Relaxed structures: NbSF2

The amount of Ta in NbSF2 was varied, by putting it in place of one Nb atom in cells of 32 and 16 atoms. In each cell the atoms and the lattice relaxed.

Ta substituting for Nb in NbSF2 (P4/mmm), 12.5% Ta, relaxed in PBEsol (VASP):
{"group": "I4/mmm", "cell": {"a": 11.466, "c": 9.349}, "sites": [["F", "8h", 0.1236, 0.1236, 0], ["F", "8h", 0.1247, 0.1247, 0.5], ["F", "16l", 0.125, 0.3749, 0], ["Nb", "2b", 0, 0, 0.5], ["Nb", "4c", 0, 0.5, 0], ["Nb", "8h", 0.2493, 0.2493, 0.5], ["S", "4d", 0, 0.5, 0.25], ["S", "4e", 0, 0, 0.249], ["S", "8f", 0.25, 0.25, 0.25], ["Ta", "2a", 0, 0, 0]]}

Ta substituting for Nb in NbSF2 (P4/mmm), 25% Ta, relaxed in PBEsol (VASP):
{"group": "I4/mmm", "cell": {"a": 8.111, "c": 9.343}, "sites": [["F", "8i", 0, 0.2471, 0], ["F", "8j", 0, 0.2499, 0.5], ["Nb", "2b", 0, 0, 0.5], ["Nb", "4c", 0, 0.5, 0], ["S", "4d", 0, 0.5, 0.25], ["S", "4e", 0, 0, 0.2491], ["Ta", "2a", 0, 0, 0]]}
